Relaxed structures from a DFT study of Al2O3 (R-3c); corundum-type structure, in compression along [10-10]

They can include metastable forms, forms that only their symmetry keeps from distorting, and reference structures, such as a clean host or a free molecule. Many lattices were held, and may come from another functional.

The crystal (Al2O3), relaxed in r2SCAN with its compressive strain held at 0.8% and its other strains free:
{"group": "C2/c", "cell": {"a": 8.171, "b": 4.767, "c": 5.122, "beta": 122.2}, "sites": [["Al", "8f", 0.1012, 0.2497, 0.055], ["O", "4e", 0, 0.4439, 0.25], ["O", "8f", 0.1532, 0.0969, 0.7496]]}

The crystal (Al2O3), relaxed in r2SCAN with its compressive strain held at 2% and its other strains free:
{"group": "C2/c", "cell": {"a": 8.072, "b": 4.784, "c": 5.117, "beta": 121.9}, "sites": [["Al", "8f", 0.1002, 0.2492, 0.0543], ["O", "4e", 0, 0.4442, 0.25], ["O", "8f", 0.1534, 0.097, 0.7489]]}

The crystal (Al2O3), relaxed in r2SCAN with its compressive strain held at 4% and its other strains free:
{"group": "C2/c", "cell": {"a": 7.907, "b": 4.81, "c": 5.108, "beta": 121.36}, "sites": [["Al", "8f", 0.0985, 0.2485, 0.053], ["O", "4e", 0, 0.445, 0.25], ["O", "8f", 0.154, 0.0968, 0.748]]}

The crystal (Al2O3), relaxed in r2SCAN with its compressive strain held at 6% and its other strains free:
{"group": "C2/c", "cell": {"a": 7.742, "b": 4.835, "c": 5.103, "beta": 120.83}, "sites": [["Al", "8f", 0.0967, 0.2479, 0.5515], ["O", "4e", 0, 0.446, 0.75], ["O", "8f", 0.1546, 0.0963, 0.2475]]}

The crystal (Al2O3), relaxed in r2SCAN with its compressive strain held at 8% and its other strains free:
{"group": "C2/c", "cell": {"a": 7.578, "b": 4.86, "c": 5.095, "beta": 120.18}, "sites": [["Al", "8f", 0.0948, 0.2473, 0.05], ["O", "4e", 0, 0.4476, 0.25], ["O", "8f", 0.1553, 0.0958, 0.7463]]}

The crystal (Al2O3), relaxed in r2SCAN with its compressive strain held at 10% and its other strains free:
{"group": "C2/c", "cell": {"a": 7.413, "b": 4.883, "c": 5.094, "beta": 119.61}, "sites": [["Al", "8f", 0.0924, 0.2469, 0.0482], ["O", "4e", 0, 0.4493, 0.25], ["O", "8f", 0.1563, 0.0947, 0.7463]]}

The crystal (Al2O3), relaxed in r2SCAN with its compressive strain held at 12% and its other strains free:
{"group": "C2/c", "cell": {"a": 7.248, "b": 4.906, "c": 5.092, "beta": 119.01}, "sites": [["Al", "8f", 0.09, 0.2466, 0.5464], ["O", "4e", 0, 0.4514, 0.75], ["O", "8f", 0.1574, 0.0936, 0.2461]]}

The crystal (Al2O3), relaxed in r2SCAN with its compressive strain held at 14% and its other strains free:
{"group": "C2/c", "cell": {"a": 7.083, "b": 4.924, "c": 5.093, "beta": 118.35}, "sites": [["Al", "8f", 0.0873, 0.2465, 0.5443], ["O", "4e", 0, 0.4538, 0.75], ["O", "8f", 0.1587, 0.092, 0.2464]]}

The crystal (Al2O3), relaxed in r2SCAN with its compressive strain held at 16% and its other strains free:
{"group": "C2/c", "cell": {"a": 6.919, "b": 4.953, "c": 5.093, "beta": 117.8}, "sites": [["Al", "8f", 0.0844, 0.2461, 0.5424], ["O", "4e", 0, 0.457, 0.75], ["O", "8f", 0.1598, 0.0908, 0.2465]]}

The crystal (Al2O3), relaxed in r2SCAN with its compressive strain held at 18% and its other strains free:
{"group": "C2/c", "cell": {"a": 6.754, "b": 4.969, "c": 5.095, "beta": 117.02}, "sites": [["Al", "8f", 0.0811, 0.2465, 0.5399], ["O", "4e", 0, 0.4601, 0.75], ["O", "8f", 0.1613, 0.0891, 0.2471]]}

The crystal (Al2O3), relaxed in r2SCAN with its compressive strain held at 20% and its other strains free:
{"group": "C2/c", "cell": {"a": 6.589, "b": 4.989, "c": 5.098, "beta": 116.33}, "sites": [["Al", "8f", 0.0773, 0.2468, 0.5374], ["O", "4e", 0, 0.4639, 0.75], ["O", "8f", 0.1629, 0.0876, 0.2482]]}

The crystal (Al2O3), relaxed in r2SCAN with its compressive strain held at 22% and its other strains free:
{"group": "C2/c", "cell": {"a": 6.425, "b": 5.007, "c": 5.102, "beta": 115.53}, "sites": [["Al", "8f", 0.0732, 0.2474, 0.5346], ["O", "4e", 0, 0.468, 0.75], ["O", "8f", 0.1647, 0.0859, 0.2497]]}

The crystal (Al2O3), relaxed in r2SCAN with its compressive strain held at 24% and its other strains free:
{"group": "C2/c", "cell": {"a": 6.26, "b": 5.035, "c": 5.104, "beta": 114.86}, "sites": [["Al", "8f", 0.0684, 0.2479, 0.5319], ["O", "4e", 0, 0.4728, 0.75], ["O", "8f", 0.1663, 0.085, 0.2522]]}

The crystal (Al2O3), relaxed in r2SCAN with its compressive strain held at 26% and its other strains free, with forces of up to 0.15 eV/Å left:
{"group": "C2/c", "cell": {"a": 6.095, "b": 5.061, "c": 5.111, "beta": 114.02}, "sites": [["Al", "8f", 0.0625, 0.2512, 0.0275], ["O", "4e", 0, 0.022, 0.25], ["O", "8f", 0.1689, 0.4158, 0.7567]]}

The crystal (Al2O3), relaxed in r2SCAN with its compressive strain held at 26.5% and its other strains free, with forces of up to 0.15 eV/Å left:
{"group": "C2/c", "cell": {"a": 6.054, "b": 5.078, "c": 5.104, "beta": 113.75}, "sites": [["Al", "8f", 0.0605, 0.2506, 0.0267], ["O", "4e", 0, 0.0206, 0.25], ["O", "8f", 0.1698, 0.4152, 0.7598]]}

The crystal (Al2O3), relaxed in r2SCAN with its compressive strain held at 25% and its other strains free:
{"group": "C2/c", "cell": {"a": 6.177, "b": 5.048, "c": 5.108, "beta": 114.44}, "sites": [["Al", "8f", 0.0654, 0.2483, 0.0296], ["O", "4e", 0, 0.4753, 0.25], ["O", "8f", 0.1677, 0.0846, 0.7546]]}

The crystal (Al2O3), relaxed in r2SCAN with its compressive strain held at 25.5% and its other strains free:
{"group": "C2/c", "cell": {"a": 6.136, "b": 5.072, "c": 5.111, "beta": 114.04}, "sites": [["Al", "8f", 0.0609, 0.2507, 0.0247], ["O", "4e", 0, 0.0261, 0.25], ["O", "8f", 0.1702, 0.4138, 0.763]]}

The crystal (Al2O3), relaxed in PBEsol with its compressive strain held at 0.8% and its other strains free:
{"group": "C2/c", "cell": {"a": 8.205, "b": 4.787, "c": 5.137, "beta": 122.23}, "sites": [["Al", "8f", 0.1014, 0.2497, 0.0557], ["O", "4e", 0, 0.4444, 0.25], ["O", "8f", 0.153, 0.0971, 0.7496]]}

The crystal (Al2O3), relaxed in PBEsol with its compressive strain held at 2% and its other strains free:
{"group": "C2/c", "cell": {"a": 8.106, "b": 4.802, "c": 5.133, "beta": 121.93}, "sites": [["Al", "8f", 0.1004, 0.2492, 0.5549], ["O", "4e", 0, 0.4447, 0.75], ["O", "8f", 0.1533, 0.0971, 0.249]]}

The crystal (Al2O3), relaxed in PBEsol with its compressive strain held at 4% and its other strains free:
{"group": "C2/c", "cell": {"a": 7.94, "b": 4.83, "c": 5.126, "beta": 121.39}, "sites": [["Al", "8f", 0.0987, 0.2485, 0.0536], ["O", "4e", 0, 0.4458, 0.25], ["O", "8f", 0.1538, 0.0968, 0.7481]]}

The crystal (Al2O3), relaxed in PBEsol with its compressive strain held at 6% and its other strains free:
{"group": "C2/c", "cell": {"a": 7.775, "b": 4.855, "c": 5.118, "beta": 120.84}, "sites": [["Al", "8f", 0.0969, 0.2479, 0.0522], ["O", "4e", 0, 0.447, 0.25], ["O", "8f", 0.1544, 0.0962, 0.7474]]}

The crystal (Al2O3), relaxed in PBEsol with its compressive strain held at 8% and its other strains free:
{"group": "C2/c", "cell": {"a": 7.609, "b": 4.883, "c": 5.113, "beta": 120.2}, "sites": [["Al", "8f", 0.0948, 0.2472, 0.0505], ["O", "4e", 0, 0.4488, 0.25], ["O", "8f", 0.1553, 0.0954, 0.7466]]}

The crystal (Al2O3), relaxed in PBEsol with its compressive strain held at 10% and its other strains free:
{"group": "C2/c", "cell": {"a": 7.444, "b": 4.907, "c": 5.111, "beta": 119.58}, "sites": [["Al", "8f", 0.0926, 0.2466, 0.5486], ["O", "4e", 0, 0.4508, 0.75], ["O", "8f", 0.1562, 0.0944, 0.2461]]}

The crystal (Al2O3), relaxed in PBEsol with its compressive strain held at 12% and its other strains free:
{"group": "C2/c", "cell": {"a": 7.279, "b": 4.928, "c": 5.11, "beta": 119.0}, "sites": [["Al", "8f", 0.0901, 0.2465, 0.0468], ["O", "4e", 0, 0.4528, 0.25], ["O", "8f", 0.1573, 0.0931, 0.7462]]}

The crystal (Al2O3), relaxed in PBEsol with its compressive strain held at 14% and its other strains free:
{"group": "C2/c", "cell": {"a": 7.113, "b": 4.95, "c": 5.111, "beta": 118.37}, "sites": [["Al", "8f", 0.0874, 0.2464, 0.0449], ["O", "4e", 0, 0.4555, 0.25], ["O", "8f", 0.1586, 0.0914, 0.7464]]}

The crystal (Al2O3), relaxed in PBEsol with its compressive strain held at 16% and its other strains free:
{"group": "C2/c", "cell": {"a": 6.948, "b": 4.969, "c": 5.115, "beta": 117.7}, "sites": [["Al", "8f", 0.0843, 0.2461, 0.5425], ["O", "4e", 0, 0.4583, 0.75], ["O", "8f", 0.1599, 0.0901, 0.2462]]}

The crystal (Al2O3), relaxed in PBEsol with its compressive strain held at 18% and its other strains free:
{"group": "C2/c", "cell": {"a": 6.782, "b": 4.992, "c": 5.117, "beta": 117.02}, "sites": [["Al", "8f", 0.0809, 0.2464, 0.5404], ["O", "4e", 0, 0.462, 0.75], ["O", "8f", 0.1615, 0.0881, 0.2473]]}

The crystal (Al2O3), relaxed in PBEsol with its compressive strain held at 20% and its other strains free, with forces of up to 0.13 eV/Å left:
{"group": "C2/c", "cell": {"a": 6.617, "b": 5.007, "c": 5.128, "beta": 116.37}, "sites": [["Al", "8f", 0.0771, 0.2462, 0.0373], ["O", "4e", 0, 0.4651, 0.25], ["O", "8f", 0.1628, 0.0871, 0.7476]]}

The crystal (Al2O3), relaxed in PBEsol with its compressive strain held at 22% and its other strains free:
{"group": "C2/c", "cell": {"a": 6.451, "b": 5.038, "c": 5.124, "beta": 115.64}, "sites": [["Al", "8f", 0.073, 0.2472, 0.0356], ["O", "4e", 0, 0.4705, 0.25], ["O", "8f", 0.1648, 0.0843, 0.7504]]}

The crystal (Al2O3), relaxed in PBEsol with its compressive strain held at 24% and its other strains free:
{"group": "C2/c", "cell": {"a": 6.286, "b": 5.053, "c": 5.134, "beta": 114.88}, "sites": [["Al", "8f", 0.0679, 0.2476, 0.5319], ["O", "4e", 0, 0.4751, 0.75], ["O", "8f", 0.1667, 0.0832, 0.2527]]}

The crystal (Al2O3), relaxed in PBEsol with its compressive strain held at 26% and its other strains free, with forces of up to 0.15 eV/Å left:
{"group": "C2/c", "cell": {"a": 6.121, "b": 5.095, "c": 5.13, "beta": 114.18}, "sites": [["Al", "8f", 0.0618, 0.2517, 0.029], ["O", "4e", 0, 0.019, 0.25], ["O", "8f", 0.1692, 0.4179, 0.7582]]}

The crystal (Al2O3), relaxed in PBEsol with its compressive strain held at 25.5% and its other strains free:
{"group": "C2/c", "cell": {"a": 6.162, "b": 5.085, "c": 5.137, "beta": 114.24}, "sites": [["Al", "8f", 0.0619, 0.2519, 0.5277], ["O", "4e", 0, 0.0217, 0.75], ["O", "8f", 0.1697, 0.4169, 0.2602]]}

The crystal (Al2O3), relaxed in PBEsol with its compressive strain held at 25% and its other strains free:
{"group": "C2/c", "cell": {"a": 6.203, "b": 5.078, "c": 5.136, "beta": 114.37}, "sites": [["Al", "8f", 0.0626, 0.2517, 0.0273], ["O", "4e", 0, 0.0244, 0.25], ["O", "8f", 0.1696, 0.4167, 0.7612]]}

The crystal (Al2O3), relaxed in RPBE with its compressive strain held at 0.8% and its other strains free:
{"group": "C2/c", "cell": {"a": 8.313, "b": 4.85, "c": 5.213, "beta": 122.2}, "sites": [["Al", "8f", 0.1015, 0.2497, 0.0559], ["O", "4e", 0, 0.4436, 0.25], ["O", "8f", 0.1532, 0.097, 0.7495]]}

The crystal (Al2O3), relaxed in RPBE with its compressive strain held at 2% and its other strains free:
{"group": "C2/c", "cell": {"a": 8.212, "b": 4.868, "c": 5.208, "beta": 121.93}, "sites": [["Al", "8f", 0.1005, 0.2492, 0.0553], ["O", "4e", 0, 0.4437, 0.25], ["O", "8f", 0.1534, 0.0973, 0.7489]]}

The crystal (Al2O3), relaxed in RPBE with its compressive strain held at 4% and its other strains free:
{"group": "C2/c", "cell": {"a": 8.045, "b": 4.897, "c": 5.2, "beta": 121.43}, "sites": [["Al", "8f", 0.0988, 0.2485, 0.054], ["O", "4e", 0, 0.4441, 0.25], ["O", "8f", 0.1538, 0.0973, 0.7478]]}

The crystal (Al2O3), relaxed in RPBE with its compressive strain held at 6% and its other strains free:
{"group": "C2/c", "cell": {"a": 7.877, "b": 4.921, "c": 5.196, "beta": 120.91}, "sites": [["Al", "8f", 0.0969, 0.248, 0.0526], ["O", "4e", 0, 0.4448, 0.25], ["O", "8f", 0.1544, 0.0971, 0.7472]]}

The crystal (Al2O3), relaxed in RPBE with its compressive strain held at 8% and its other strains free:
{"group": "C2/c", "cell": {"a": 7.71, "b": 4.95, "c": 5.189, "beta": 120.35}, "sites": [["Al", "8f", 0.0949, 0.2474, 0.0512], ["O", "4e", 0, 0.4461, 0.25], ["O", "8f", 0.1551, 0.0967, 0.7465]]}

The crystal (Al2O3), relaxed in RPBE with its compressive strain held at 10% and its other strains free:
{"group": "C2/c", "cell": {"a": 7.542, "b": 4.975, "c": 5.186, "beta": 119.76}, "sites": [["Al", "8f", 0.0927, 0.2469, 0.0495], ["O", "4e", 0, 0.4476, 0.25], ["O", "8f", 0.156, 0.096, 0.746]]}

The crystal (Al2O3), relaxed in RPBE with its compressive strain held at 12% and its other strains free:
{"group": "C2/c", "cell": {"a": 7.374, "b": 5.001, "c": 5.182, "beta": 119.15}, "sites": [["Al", "8f", 0.0904, 0.2466, 0.0478], ["O", "4e", 0, 0.4497, 0.25], ["O", "8f", 0.157, 0.095, 0.7456]]}

The crystal (Al2O3), relaxed in RPBE with its compressive strain held at 14% and its other strains free:
{"group": "C2/c", "cell": {"a": 7.207, "b": 5.021, "c": 5.185, "beta": 118.53}, "sites": [["Al", "8f", 0.0877, 0.2463, 0.5456], ["O", "4e", 0, 0.4518, 0.75], ["O", "8f", 0.1581, 0.094, 0.2454]]}

The crystal (Al2O3), relaxed in RPBE with its compressive strain held at 16% and its other strains free:
{"group": "C2/c", "cell": {"a": 7.039, "b": 5.043, "c": 5.183, "beta": 117.83}, "sites": [["Al", "8f", 0.0849, 0.2467, 0.5436], ["O", "4e", 0, 0.4549, 0.75], ["O", "8f", 0.1595, 0.0921, 0.246]]}

The crystal (Al2O3), relaxed in RPBE with its compressive strain held at 18% and its other strains free:
{"group": "C2/c", "cell": {"a": 6.872, "b": 5.065, "c": 5.188, "beta": 117.19}, "sites": [["Al", "8f", 0.0815, 0.2466, 0.0411], ["O", "4e", 0, 0.4581, 0.25], ["O", "8f", 0.1608, 0.091, 0.7461]]}

The crystal (Al2O3), relaxed in RPBE with its compressive strain held at 20% and its other strains free:
{"group": "C2/c", "cell": {"a": 6.704, "b": 5.088, "c": 5.191, "beta": 116.52}, "sites": [["Al", "8f", 0.0776, 0.247, 0.0383], ["O", "4e", 0, 0.4617, 0.25], ["O", "8f", 0.1623, 0.0899, 0.7469]]}

The crystal (Al2O3), relaxed in RPBE with its compressive strain held at 22% and its other strains free:
{"group": "C2/c", "cell": {"a": 6.536, "b": 5.113, "c": 5.196, "beta": 115.78}, "sites": [["Al", "8f", 0.0733, 0.2474, 0.0351], ["O", "4e", 0, 0.466, 0.25], ["O", "8f", 0.1641, 0.0888, 0.7482]]}

The crystal (Al2O3), relaxed in RPBE with its compressive strain held at 24% and its other strains free, with forces of up to 0.11 eV/Å left:
{"group": "C2/c", "cell": {"a": 6.369, "b": 5.139, "c": 5.194, "beta": 115.12}, "sites": [["Al", "8f", 0.0685, 0.2489, 0.5327], ["O", "4e", 0, 0.4706, 0.75], ["O", "8f", 0.1658, 0.0882, 0.2508]]}

The crystal (Al2O3), relaxed in RPBE with its compressive strain held at 26% and its other strains free, with forces of up to 0.12 eV/Å left:
{"group": "C2/c", "cell": {"a": 6.201, "b": 5.184, "c": 5.195, "beta": 114.08}, "sites": [["Al", "8f", 0.0617, 0.2496, 0.0271], ["O", "4e", 0, 0.0239, 0.25], ["O", "8f", 0.1689, 0.4108, 0.7566]]}

The crystal (Al2O3), relaxed in RPBE with its compressive strain held at 27% and its other strains free:
{"group": "C2/c", "cell": {"a": 6.117, "b": 5.516, "c": 5.56, "beta": 112.17}, "sites": [["Al", "8f", 0.022, 0.2317, 0.4832], ["O", "4e", 0, 0.0499, 0.75], ["O", "8f", 0.1864, 0.3908, 0.3231]]}

The crystal (Al2O3), relaxed in RPBE with its compressive strain held at 25% and its other strains free:
{"group": "C2/c", "cell": {"a": 6.285, "b": 5.156, "c": 5.194, "beta": 114.53}, "sites": [["Al", "8f", 0.0649, 0.2495, 0.0293], ["O", "4e", 0, 0.4732, 0.25], ["O", "8f", 0.1677, 0.0891, 0.7539]]}

The crystal (Al2O3), relaxed in RPBE with its compressive strain held at 25.5% and its other strains free:
{"group": "C2/c", "cell": {"a": 6.243, "b": 5.184, "c": 5.203, "beta": 114.12}, "sites": [["Al", "8f", 0.0612, 0.2494, 0.5253], ["O", "4e", 0, 0.0271, 0.75], ["O", "8f", 0.1697, 0.4093, 0.2596]]}

The crystal (Al2O3), relaxed in RPBE with its compressive strain held at 24.5% and its other strains free:
{"group": "C2/c", "cell": {"a": 6.327, "b": 5.171, "c": 5.194, "beta": 114.53}, "sites": [["Al", "8f", 0.0647, 0.2501, 0.0273], ["O", "4e", 0, 0.4701, 0.25], ["O", "8f", 0.1682, 0.0907, 0.7568]]}
